Crystal record: Sc4Co2Au (R-3m)

The starting structure is a guess, made by putting other elements into a known structure and scaling its cell.

Method
The geometry is from r2SCAN (our DFT code, 500 eV cutoff) under symmetry constraints. Single-point runs followed with the hybrid HSE06 (our DFT code). Values from PBEsol (our DFT code) and the machine-learned potential PET-OMat-S follow a separate relaxation.

Computing times, on virtual CPUs of a shared AMD EPYC server
Method | k-points | One run
r2SCAN (our DFT code) | 9×9×9 | 1.7 min on 1 CPU
r2SCAN (VASP) | 9×9×9 | not given
PBEsol (our DFT code) | 9×9×9 | 58 s on 1 CPU
MS-B86bl (VASP) | 9×9×9 | not given
r2SCAN+rVV10 (our DFT code) | 9×9×9 | 61 s on 1 CPU
HSE06 (our DFT code) | 9×9×9 | 65 s on 12 CPUs
PET-OMat-S | n/a | under 1 s on 1 CPU
PBEsol+DMFT (w2dynamics) | 10×10×10 | not given
One run is the wall time to compute the 7-atom cell from scratch, at fixed geometry with those k-points, plus any analysis of its bands, orbitals and charges, which differs between methods. DMFT's k-points and times are for primitive cells, which can have fewer atoms, and one run covers its bands and all the iterations of its loop.

The properties listed below are for a state with no moment on Co. HSE06 tends to make a metal's bands too wide and its moments too large, so a GGA is often nearer to measurement. The density of states is a broadened average over interpolated bands, and can be 20% or more from the value at the Fermi level itself.

Structure
The crystal is trigonal (R-3m). Its primitive cell in extended XYZ format, in Å:
7
Lattice="-4.4927 0 0 2.2464 -3.8908 0 2.2464 1.2969 7.1715" pbc="T T T"
Sc 0 0 2.839
Sc 0 -2.594 4.333
Sc -2.246 -1.297 1.103
Sc 2.246 -1.297 6.068
Co 0 0 5.457
Co 0 -2.594 1.715
Au 0 0 0

Properties
Formation energy (eV/atom): r2SCAN gives −0.336, PBEsol gives −0.394, PET-OMat-S gives −0.384
Volume per atom (Å³): r2SCAN gives 17.91, PBEsol gives 17.49, PET-OMat-S gives 18.31
Bulk modulus (GPa): PBEsol gives 103, PET-OMat-S gives 92
Density of states at E_F (states/eV per atom): r2SCAN gives 0.48, HSE06 gives 0.39, PBEsol gives 0.55
Shear modulus (GPa): PBEsol gives 38, PET-OMat-S gives 31
Debye temperature from elasticity (K): PBEsol gives 308, PET-OMat-S gives 280
Highest phonon at Γ (cm⁻¹): PBEsol gives 267, PET-OMat-S gives 258

It has no band gap in r2SCAN. It has none in HSE06 either. Dynamical mean-field theory (PBEsol+DMFT in w2dynamics; U = 7.3 eV and J = 0.88 eV on Co d) describes the paramagnet at 600 K. Such results depend on U and J. The paramagnet is a Fermi liquid. It has a mass enhancement of 1.1 and no large unscreened d moment.

Stability
At 0 K, PBEsol finds no imaginary vibration at the zone centre.